Relaxed crystal structures

Al2Te3 (R-3c), relaxed in r2SCAN+rVV10:
{"group": "R-3c", "cell": {"a": 6.989, "c": 18.927}, "sites": [["Al", "12c", 0, 0, 0.1514], ["Te", "18e", 0.3053, 0, 0.25]]}

Ga2Te3 (R-3c), relaxed in r2SCAN+rVV10:
{"group": "R-3c", "cell": {"a": 7.049, "c": 19.169}, "sites": [["Ga", "12c", 0, 0, 0.1474], ["Te", "18e", 0.3024, 0, 0.25]]}

Al2S3 (Cc), relaxed in r2SCAN+rVV10:
{"group": "Cc", "cell": {"a": 6.372, "b": 11.167, "c": 6.337, "beta": 108.78}, "sites": [["Al", "4a", 0, 0.084, 0], ["Al", "4a", 0.0306, 0.2538, 0.5027], ["S", "4a", 0.1397, 0.4123, 0.367], ["S", "4a", 0.149, 0.2484, 0.8843], ["S", "4a", 0.1474, 0.0803, 0.381]]}

Ga2S3 (R-3c), relaxed in r2SCAN+rVV10:
{"group": "R-3c", "cell": {"a": 6.129, "c": 16.601}, "sites": [["Ga", "12c", 0, 0, 0.1459], ["S", "18e", 0.3026, 0, 0.25]]}

Ga2S3 (Cc), relaxed in r2SCAN+rVV10:
{"group": "Cc", "cell": {"a": 6.369, "b": 11.154, "c": 6.346, "beta": 108.82}, "sites": [["Ga", "4a", 0, 0.084, 0], ["Ga", "4a", 0.0311, 0.2539, 0.5035], ["S", "4a", 0.1354, 0.4158, 0.3644], ["S", "4a", 0.1462, 0.2537, 0.8881], ["S", "4a", 0.1571, 0.0799, 0.3839]]}
